Relaxed structures from a DFT study of one Sb atom on free-standing monolayer 1H-WS2 with a vacancy of one W and three of its S neighbours (cut from the upper face)

They can include metastable forms and reference structures, such as a clean host or a free molecule. Learned potentials proposed many of the starting structures, and made any amorphous part.

A slab (S51SbW26, net moment 1 μB), relaxed in r2SCAN+rVV10:
78
Lattice="14.2655 8.2362 0 -14.2655 8.2362 0 0 0 17" pbc="T T F"
S -3.156 1.85 6.775
S -7.945 4.597 6.822
S -4.772 4.603 6.802
S -1.603 4.582 6.761
S 1.623 4.574 6.769
S 4.772 4.571 6.824
S -9.576 7.332 6.821
S -6.368 7.337 6.814
S -3.19 7.331 6.796
S 0.004 7.314 6.779
S 3.2 7.312 6.794
S 6.369 7.317 6.819
S 9.531 7.31 6.806
S -11.112 10.026 6.796
S 1.61 10.042 6.771
S -7.937 10.08 6.828
S -4.77 10.068 6.818
S -1.597 10.058 6.785
S 4.781 10.057 6.796
S 7.931 10.07 6.806
S -6.33 12.813 6.832
S -3.193 12.784 6.798
S 0.051 12.811 6.759
S 3.185 12.82 6.777
S -1.517 15.512 6.924
S 0.032 1.524 7.304
W -1.569 2.803 8.298
W 1.607 2.802 8.316
W 0.006 5.475 8.337
W -1.587 8.23 8.346
W 1.602 8.222 8.342
W 11.115 8.286 8.339
W 0.018 10.953 8.327
W 3.185 10.968 8.342
W -1.57 13.648 8.333
W 4.737 2.748 8.388
W -4.748 2.773 8.353
W -6.354 5.51 8.375
W -3.171 5.507 8.362
W 3.181 5.498 8.375
W 6.352 5.493 8.388
W -7.954 8.243 8.378
W -4.768 8.239 8.376
W 4.773 8.234 8.369
W 7.952 8.242 8.378
W -11.124 8.271 8.399
W -6.342 10.983 8.392
W -3.168 10.97 8.372
W 6.344 10.988 8.37
W -4.73 13.729 8.385
W 1.605 13.651 8.362
W 4.714 13.744 8.378
S 1.122 15.714 9.184
S -3.114 1.89 9.893
S -7.945 4.59 9.932
S -4.756 4.594 9.925
S -1.555 4.567 9.91
S 1.56 4.574 9.923
S 4.756 4.579 9.948
S -6.361 7.332 9.943
S -3.165 7.326 9.927
S 0.007 7.307 9.896
S 3.176 7.326 9.929
S 6.362 7.331 9.942
S 9.575 7.342 9.935
S -9.581 7.361 9.946
S -1.56 10.049 9.912
S 1.594 10.045 9.898
S -7.943 10.071 9.948
S -4.751 10.064 9.946
S 4.761 10.066 9.927
S 7.944 10.084 9.928
S -3.141 12.812 9.943
S 0.012 12.77 9.904
S 3.138 12.791 9.935
S 3.075 1.848 9.953
S -6.325 12.819 9.95
Sb 12.942 7.482 10.241

A slab (S51SbW26, net moment 1 μB), relaxed in r2SCAN+rVV10:
78
Lattice="14.2655 8.2362 0 -14.2655 8.2362 0 0 0 17" pbc="T T F"
S 1.608 4.579 6.847
S -9.527 7.319 6.814
S -11.106 10.047 6.803
S -3.162 12.79 6.847
S 0.011 12.83 6.802
S 3.163 12.826 6.813
S 0.027 1.732 6.942
S -3.158 1.823 6.912
S -1.587 4.533 6.873
S -7.941 4.584 6.874
S -4.758 4.577 6.88
S 4.757 4.583 6.877
S 7.934 4.587 6.88
S -6.335 7.326 6.865
S -3.17 7.307 6.887
S -0.006 7.307 6.88
S 3.172 7.319 6.881
S 6.352 7.327 6.887
S 9.547 7.344 6.873
S -7.926 10.086 6.864
S -4.753 10.066 6.881
S -1.591 10.06 6.877
S 1.568 10.057 6.864
S 4.753 10.059 6.865
S 7.923 10.067 6.88
S -1.486 15.582 6.943
W 1.554 2.746 8.325
W -1.602 13.753 8.325
W -1.563 2.697 8.442
W 4.731 2.745 8.419
W -4.78 2.759 8.446
W -9.556 5.517 8.405
W -6.352 5.502 8.435
W -3.163 5.471 8.449
W -0.008 5.457 8.432
W 3.169 5.487 8.446
W 6.343 5.494 8.443
W 9.536 5.514 8.432
W -7.938 8.24 8.406
W -4.758 8.235 8.443
W -1.587 8.231 8.443
W 1.581 8.232 8.438
W 4.754 8.238 8.443
W 7.945 8.239 8.449
W 11.148 8.24 8.442
W -11.072 8.26 8.375
W -6.339 10.987 8.438
W -3.168 10.984 8.446
W -0.012 11.002 8.419
W 3.16 10.99 8.406
W 6.324 10.986 8.435
W 1.576 13.694 8.375
S -13.103 7.564 9.121
S 3.059 1.818 9.951
S -3.22 1.859 10.044
S -1.557 4.519 10.008
S 1.554 4.514 9.969
S -7.968 4.6 9.98
S -4.774 4.591 10.006
S 4.753 4.561 10
S 7.944 4.586 9.996
S -6.365 7.333 9.993
S -3.168 7.311 10.007
S 0 7.299 9.995
S 3.164 7.32 10.007
S 6.349 7.324 10.007
S 9.574 7.324 10.007
S -9.569 7.366 9.964
S -7.948 10.067 9.979
S -4.758 10.072 10.007
S -1.574 10.075 10
S 1.573 10.085 9.979
S 4.732 10.081 9.993
S 7.902 10.075 10.006
S 3.101 12.84 9.964
S -3.133 12.869 9.969
S -0.045 12.913 9.951
Sb -0.849 0.491 10.198

A slab (S51SbW26, net moment 1 μB), relaxed in r2SCAN+rVV10:
78
Lattice="14.2655 8.2362 0 -14.2655 8.2362 0 0 0 17" pbc="T T F"
Sb 1.465 15.612 6.692
S -3.164 1.83 7.044
S 3.215 1.881 7.114
S -1.605 4.609 7.078
S 1.632 4.638 7.103
S -9.518 7.328 7.124
S 9.484 7.323 7.08
S -3.19 12.743 7.111
S -0.02 12.738 7.124
S 3.156 12.808 7.129
S -4.765 4.565 7.16
S 4.769 4.601 7.173
S 7.911 4.569 7.16
S -6.349 7.313 7.172
S -3.187 7.319 7.167
S -0.003 7.342 7.16
S 6.337 7.336 7.166
S 3.181 7.35 7.175
S -4.775 10.043 7.176
S -1.601 10.041 7.179
S -7.928 10.08 7.169
S 1.572 10.06 7.174
S 4.758 10.076 7.174
S 7.931 10.079 7.16
S 6.336 12.812 7.169
S 0.088 1.653 7.428
S -1.33 15.584 7.509
W -1.559 2.778 8.553
W 1.612 2.843 8.617
W 11.09 8.207 8.556
W -1.642 13.641 8.636
W -4.709 2.72 8.694
W 4.753 2.772 8.731
W -6.343 5.482 8.731
W -3.167 5.477 8.713
W 0.002 5.481 8.682
W 3.178 5.521 8.734
W 6.347 5.51 8.731
W -7.942 8.24 8.721
W -4.768 8.221 8.743
W -1.6 8.22 8.735
W 1.585 8.241 8.737
W 7.943 8.239 8.712
W -11.087 8.303 8.658
W 4.764 8.252 8.742
W -6.347 10.979 8.735
W -3.194 10.958 8.739
W -0.024 10.963 8.74
W 3.16 10.988 8.726
W 6.347 10.986 8.732
W -4.739 13.732 8.684
W 1.53 13.673 8.67
W 4.726 13.742 8.706
S 1.323 15.706 9.859
S -2.961 1.715 10.18
S -1.549 4.499 10.223
S 9.601 7.333 10.222
S 3.065 1.872 10.252
S -4.734 4.537 10.276
S -7.947 4.588 10.281
S 1.554 4.576 10.262
S 4.76 4.597 10.299
S 7.947 4.597 10.275
S -9.567 7.336 10.261
S -6.365 7.31 10.297
S -3.177 7.288 10.298
S -0.007 7.291 10.278
S 3.174 7.337 10.307
S 6.369 7.339 10.296
S -1.606 10.046 10.305
S -7.943 10.065 10.294
S -4.774 10.054 10.308
S 1.581 10.074 10.3
S 4.756 10.088 10.3
S 7.972 10.066 10.275
S -3.188 12.833 10.271
S 3.134 12.847 10.267
S -0.082 12.866 10.27

A slab (S51SbW26, net moment 1 μB), relaxed in r2SCAN+rVV10:
78
Lattice="14.2655 8.2362 0 -14.2655 8.2362 0 0 0 17" pbc="T T F"
Sb -12.826 7.445 6.693
S 11.057 10.078 7.038
S 3.191 1.907 7.133
S -1.633 4.608 7.078
S 1.599 4.637 7.116
S 9.421 7.341 7.07
S -9.551 7.363 7.132
S -3.248 12.758 7.089
S -0.06 12.778 7.1
S 3.126 12.843 7.115
S -7.965 4.603 7.164
S -4.8 4.585 7.155
S 4.73 4.623 7.181
S 7.862 4.586 7.154
S -6.384 7.336 7.17
S -3.22 7.336 7.159
S -0.037 7.351 7.156
S 3.141 7.369 7.172
S 6.291 7.358 7.163
S -7.963 10.102 7.175
S -4.813 10.061 7.169
S -1.637 10.063 7.162
S 1.534 10.086 7.16
S 4.719 10.101 7.166
S 7.889 10.102 7.154
S -1.476 15.582 7.355
S 0.083 1.559 7.601
W 11.033 8.209 8.545
W -1.606 2.773 8.553
W -1.707 13.689 8.593
W 1.493 13.721 8.642
W 4.728 2.799 8.747
W 1.612 2.856 8.655
W -9.574 5.532 8.702
W -6.377 5.504 8.728
W -3.199 5.493 8.707
W -0.032 5.49 8.684
W 3.141 5.547 8.741
W 6.308 5.535 8.733
W 9.476 5.514 8.673
W -4.799 8.24 8.737
W -1.634 8.243 8.723
W -11.105 8.336 8.684
W -7.969 8.263 8.727
W 1.545 8.267 8.729
W 4.721 8.279 8.738
W 7.897 8.262 8.708
W -6.38 11.001 8.734
W -3.229 10.982 8.723
W -0.063 10.998 8.716
W 3.119 11.02 8.712
W 6.307 11.011 8.725
W 9.515 10.973 8.688
S -12.969 7.494 9.869
S -1.59 4.504 10.216
S 9.551 7.344 10.217
S 11.254 9.957 10.174
S -3.222 12.865 10.248
S -0.134 12.919 10.229
S 3.063 1.897 10.286
S -7.984 4.61 10.277
S -4.767 4.555 10.269
S 1.523 4.607 10.279
S 4.727 4.631 10.307
S 7.911 4.618 10.274
S -6.39 7.329 10.297
S -3.206 7.307 10.289
S -0.045 7.313 10.268
S -9.586 7.352 10.271
S 3.132 7.371 10.305
S 6.325 7.368 10.294
S -7.963 10.088 10.302
S -4.799 10.077 10.3
S -1.636 10.078 10.288
S 1.535 10.111 10.284
S 4.71 10.119 10.29
S 7.929 10.09 10.271
S 3.085 12.881 10.25

A slab (S51SbW26, net moment 1 μB), relaxed in r2SCAN+rVV10:
78
Lattice="14.2655 8.2362 0 -14.2655 8.2362 0 0 0 17" pbc="T T F"
S -3.17 1.83 6.624
S -0.008 1.919 6.583
S 12.604 7.285 6.587
S 1.617 4.547 6.75
S -1.622 4.684 6.661
S 9.4 7.3 6.663
S 4.726 4.524 6.809
S -4.781 4.581 6.793
S -6.372 7.316 6.848
S 3.164 7.324 6.812
S 6.3 7.316 6.795
S -3.186 7.359 6.794
S 0.01 7.371 6.772
S -7.967 10.032 6.834
S -4.762 10.071 6.812
S -1.556 10.118 6.809
S 1.594 10.12 6.834
S 4.744 10.096 6.848
S 7.908 10.086 6.794
S -6.377 12.779 6.773
S -3.127 12.8 6.752
S -7.959 4.595 6.886
S -9.607 7.289 6.937
S -11.158 9.895 6.873
S 0.117 12.949 6.874
S 3.149 12.91 6.937
W -1.501 2.832 8.079
W 11.064 8.122 8.081
W -4.698 2.713 8.302
W 1.492 2.72 8.274
W -3.164 5.494 8.327
W 0.001 5.487 8.282
W 9.515 5.492 8.285
W 7.927 8.229 8.328
W -1.605 13.819 8.279
W -6.327 5.481 8.407
W 3.148 5.469 8.36
W 6.321 5.476 8.351
W -7.942 8.229 8.429
W -4.757 8.247 8.38
W 4.745 8.232 8.38
W -1.582 8.26 8.35
W 1.581 8.253 8.367
W -9.55 10.95 8.394
W -6.357 10.977 8.368
W -3.163 11.012 8.361
W 0.008 11.03 8.394
W 3.169 10.998 8.429
W 6.355 10.975 8.408
W -9.513 5.492 8.504
W -11.136 8.145 8.573
W 1.643 13.805 8.574
Sb 0.203 16.349 8.796
S -2.924 1.69 9.68
S -1.539 4.497 9.813
S 9.602 7.321 9.815
S -4.691 4.518 9.905
S 1.505 4.516 9.872
S 4.736 4.565 9.928
S 7.942 4.597 9.892
S -3.151 7.313 9.912
S -0.01 7.296 9.891
S 3.148 7.3 9.93
S 6.357 7.308 9.912
S 8.008 10.039 9.905
S -4.749 10.096 9.931
S -1.586 10.087 9.928
S -3.157 12.91 9.874
S 3.041 1.873 9.957
S -7.874 4.546 10.005
S -6.313 7.321 9.965
S 4.769 10.042 9.966
S -7.943 10.085 9.957
S 1.561 10.071 9.957
S -0.099 12.898 9.96
S -9.469 7.348 10.067
S 3.168 12.761 10.067
S -12.479 7.203 10.417

A slab (S51SbW26, net moment 1 μB), relaxed in r2SCAN+rVV10:
78
Lattice="14.2655 8.2362 0 -14.2655 8.2362 0 0 0 17" pbc="T T F"
S -3.181 1.836 6.848
S 3.205 1.853 6.943
S 1.627 4.62 6.923
S -1.624 4.668 6.877
S 9.411 7.309 6.877
S -3.188 12.753 6.922
S -0.003 12.77 6.942
S 0.013 1.807 7.003
S -7.932 4.579 7.037
S -4.776 4.567 6.999
S 4.764 4.59 6.994
S -9.486 7.312 6.979
S -6.342 7.311 7.026
S -3.193 7.334 7
S 3.179 7.34 7.008
S 6.317 7.334 7
S 0.003 7.354 6.978
S -4.767 10.048 7.008
S -7.92 10.056 7.004
S -1.593 10.051 6.994
S 1.597 10.067 7.004
S 4.763 10.072 7.026
S 7.922 10.088 6.999
S -6.368 12.792 6.978
S 3.189 12.795 6.979
S -1.558 15.557 7.004
S -12.755 7.364 7.132
W -1.536 2.826 8.312
W 11.05 8.153 8.312
W 1.558 2.807 8.417
W -1.653 13.719 8.417
W -4.702 2.715 8.521
W -3.171 5.486 8.542
W 0.002 5.486 8.494
W 7.928 8.239 8.541
W -11.035 8.298 8.507
W -0.015 10.968 8.55
W 1.561 13.644 8.507
W -4.751 13.727 8.494
W 4.76 2.765 8.55
W -9.542 5.509 8.577
W -6.334 5.483 8.588
W 3.168 5.499 8.557
W 6.341 5.502 8.556
W -7.929 8.233 8.579
W -4.76 8.232 8.584
W -1.595 8.23 8.556
W 1.586 8.24 8.564
W 4.756 8.242 8.584
W -6.344 10.979 8.564
W -3.179 10.978 8.556
W 3.17 10.986 8.579
W 6.35 10.98 8.588
Sb -13.556 7.828 9.503
S -2.906 1.677 9.941
S -1.543 4.498 10.029
S 9.598 7.323 10.028
S 3.087 1.88 10.069
S -4.716 4.525 10.115
S 1.535 4.536 10.071
S -7.938 4.583 10.143
S 4.756 4.585 10.121
S 7.95 4.597 10.098
S -9.566 7.35 10.129
S -3.163 7.298 10.129
S -0.007 7.289 10.099
S 3.16 7.315 10.136
S 6.363 7.326 10.129
S -7.936 10.077 10.132
S -4.755 10.078 10.136
S -1.593 10.06 10.121
S 1.57 10.07 10.132
S 7.989 10.057 10.115
S 3.117 12.846 10.129
S -3.162 12.875 10.071
S -0.085 12.859 10.068
S -6.343 7.315 10.152
S 4.758 10.072 10.152
